Relaxed point defects in Ho5Tm3Os2Al2 (F-43m)

Each is one defect in a periodic cell, named by the atoms that it adds and removes. Nearby atoms may have rearranged, and its site needn't be the most stable one. Unless it was free, the lattice is the bulk crystal's, which may come from another functional.

One Ho vacancy (Al8Ho19Os8Tm12), relaxed in r2SCAN:
47
Lattice="6.6607 0 6.6607 0 -6.6607 -6.6607 26.6429 0 0" pbc="T T T"
Tm 3.913 -6.605 -6.533
Ho 14.575 -5.356 -5.319
Os 25.822 -5.242 -5.231
Os 11.729 -5.236 -5.143
Al 1.762 -5.01 -4.851
Al 4.458 -4.363 -4.204
Tm 20 -6.615 -4.107
Ho 23.38 -5.914 -3.4
Ho 25.926 -3.428 -3.311
Ho 12.555 -3.316 -3.291
Ho 9.927 -5.846 -3.188
Ho 7.416 -3.4 -3.172
Tm 26.714 -6.616 -2.747
Al 15.592 -4.347 -2.293
Al 2.401 -4.371 -2.14
Al 4.439 -2.327 -2.141
Os 21.477 -5.221 -1.53
Ho 18.677 -5.28 -1.354
Os 11.74 -1.418 -1.386
Ho 5.346 -5.445 -1.267
Ho 1.283 -1.338 -1.308
Ho 14.602 -1.339 -1.319
Ho 23.286 -3.349 -0.775
Os 8.087 -5.213 -0.75
Ho 10.046 -3.39 -0.616
Tm 24.07 -6.647 -0.059
Tm 26.632 -4.235 -0.062
Tm 16.017 -6.6 0.033
Tm 19.959 -2.478 -0.04
Tm 22.405 -0.049 -0.03
Tm 13.364 -4.08 0.132
Tm 6.745 -2.75 0.119
Ho 16.676 -3.293 0.751
Ho 30.008 -3.336 0.782
Ho 25.308 -1.358 1.205
Os 28.072 -0.928 1.404
Os 14.77 -1.54 1.534
Ho 12.033 -1.343 1.471
Al 24.355 -4.352 2.263
Al 22.272 -2.288 2.269
Tm 6.511 -0.055 2.49
Ho 27.42 -3.283 3.255
Ho 16.647 -0.712 3.334
Ho 29.92 -0.703 3.347
Al 24.351 -2.283 4.325
Tm 13.266 -0.009 4.257
Os 31.861 -1.519 5.091

One Tm vacancy (Al8Ho20Os8Tm11, net moment 0.2 μB), relaxed in r2SCAN:
47
Lattice="6.6607 0 6.6607 0 -6.6607 -6.6607 26.6429 0 0" pbc="T T T"
Ho 1.467 -5.429 -5.398
Os 11.806 -5.216 -5.121
Al 4.415 -4.323 -4.32
Tm 19.963 -6.639 -4.133
Tm 6.686 -6.659 -3.955
Ho 23.305 -5.903 -3.385
Ho 10.011 -5.964 -3.254
Ho 20.658 -3.361 -3.3
Ho 26.03 -3.368 -3.293
Tm 13.323 -6.659 -2.603
Al 2.327 -4.362 -2.299
Al 15.611 -4.368 -2.292
Al 4.415 -2.341 -2.338
Os 7.982 -5.102 -1.559
Os 21.507 -5.195 -1.465
Os 11.806 -1.54 -1.445
Ho 5.216 -5.34 -1.321
Ho 18.661 -5.346 -1.314
Ho 1.467 -1.262 -1.232
Ho 23.305 -3.275 -0.758
Ho 10.011 -3.406 -0.697
Tm 24.073 -6.631 -0.029
Tm 29.007 -6.617 -0.043
Tm 13.323 -4.058 -0.002
Tm 26.644 -4.015 0.024
Tm 6.686 -2.706 -0.002
Tm 19.963 -2.527 -0.021
Tm 9.285 -0.032 0.032
Ho 16.659 -3.33 0.712
Ho 29.984 -3.3 0.732
Ho 21.317 -5.303 1.336
Ho 25.222 -1.269 1.269
Ho 11.994 -1.356 1.356
Os 31.935 -5.074 1.478
Os 14.823 -1.469 1.469
Os 27.975 -1.569 1.569
Al 24.333 -4.351 2.299
Al 8.998 -2.327 2.327
Al 22.271 -2.262 2.262
Ho 14.04 -3.304 3.304
Ho 19.267 -3.294 3.294
Ho 16.659 -0.712 3.33
Ho 29.984 -0.732 3.3
Tm 26.644 -0.024 4.015
Al 24.333 -2.299 4.351
Os 31.935 -1.478 5.074
Ho 21.317 -1.336 5.303

One Os vacancy (Al8Ho20Os7Tm12), relaxed in r2SCAN:
47
Lattice="6.6607 0 6.6607 0 -6.6607 -6.6607 26.6429 0 0" pbc="T T T"
Tm 9.102 -6.602 -6.556
Ho 1.357 -5.304 -5.287
Al 17.681 -4.367 -4.351
Tm 20.093 -6.55 -4.217
Ho 10.006 -5.882 -3.316
Ho 23.346 -5.944 -3.302
Ho 12.575 -3.34 -3.334
Tm 13.339 -6.643 -2.545
Tm 26.663 -6.64 -2.523
Al 15.612 -4.37 -2.276
Al 2.326 -4.334 -2.299
Al 17.678 -2.304 -2.27
Os 21.388 -5.254 -1.524
Os 25.164 -1.479 -1.464
Os 8.192 -5.129 -1.396
Ho 5.356 -5.308 -1.329
Ho 18.621 -5.34 -1.344
Ho 14.642 -1.361 -1.344
Ho 10.023 -3.299 -0.745
Ho 23.296 -3.347 -0.735
Tm 29.249 -6.657 -0.024
Tm 10.759 -6.625 0
Tm 26.647 -4.055 -0.024
Tm 6.697 -2.562 0
Tm 19.975 -2.54 0.035
Tm 17.442 -0.007 0.035
Tm 13.381 -4.219 0.105
Ho 29.979 -3.325 0.727
Ho 16.676 -3.307 0.756
Ho 21.328 -5.315 1.332
Ho 11.991 -1.331 1.341
Ho 25.323 -1.32 1.35
Os 18.547 -5.198 1.456
Os 31.828 -5.157 1.478
Os 28.147 -1.475 1.478
Os 14.784 -1.435 1.456
Al 11.057 -4.331 2.304
Al 8.99 -2.265 2.304
Al 22.275 -2.301 2.31
Tm 6.647 -0.014 2.576
Ho 14.1 -3.315 3.345
Ho 32.58 -3.319 3.333
Ho 16.642 -0.746 3.326
Ho 29.985 -0.723 3.333
Ho 27.359 -3.297 3.359
Al 11.06 -2.262 4.356
Ho 8.014 -1.305 5.332

One Al vacancy (Al7Ho20Os8Tm12), relaxed in r2SCAN:
47
Lattice="6.6607 0 6.6607 0 -6.6607 -6.6607 26.6429 0 0" pbc="T T T"
Tm 17.475 -6.642 -6.622
Ho 1.291 -5.369 -5.289
Os 11.881 -5.218 -5.082
Al 4.326 -4.422 -4.409
Al 17.696 -4.35 -4.342
Tm 20.017 -6.626 -4.037
Ho 9.919 -5.892 -3.382
Ho 7.43 -3.402 -3.382
Ho 23.34 -5.938 -3.315
Ho 25.901 -3.366 -3.337
Tm 13.358 -6.624 -2.655
Al 2.25 -4.411 -2.342
Al 15.631 -4.351 -2.27
Al 17.697 -2.286 -2.27
Os 21.451 -5.192 -1.513
Os 11.844 -1.477 -1.474
Os 25.134 -1.509 -1.48
Ho 5.342 -5.404 -1.399
Os 8.172 -5.15 -1.422
Ho 18.645 -5.318 -1.267
Ho 14.664 -1.337 -1.267
Ho 9.997 -3.325 -0.712
Ho 23.301 -3.342 -0.714
Tm 29.222 -6.654 -0.01
Tm 10.665 -6.638 -0.001
Tm 13.303 -4.146 0
Tm 26.649 -4.081 -0.01
Tm 6.683 -2.656 -0.001
Tm 20.001 -2.507 0.039
Tm 9.175 -0.019 0
Ho 29.946 -3.358 0.724
Ho 16.651 -3.331 0.751
Ho 21.353 -5.29 1.313
Ho 11.963 -1.359 1.292
Ho 25.325 -1.318 1.346
Os 31.79 -5.143 1.402
Os 28.161 -1.514 1.402
Os 14.765 -1.44 1.579
Al 8.9 -2.335 2.251
Al 22.292 -2.286 2.318
Tm 6.601 -0.059 2.431
Ho 19.279 -3.297 3.333
Ho 27.365 -3.303 3.346
Ho 16.685 -0.703 3.333
Ho 29.937 -0.742 3.324
Tm 26.639 -0.004 4.191
Ho 7.917 -1.319 5.262
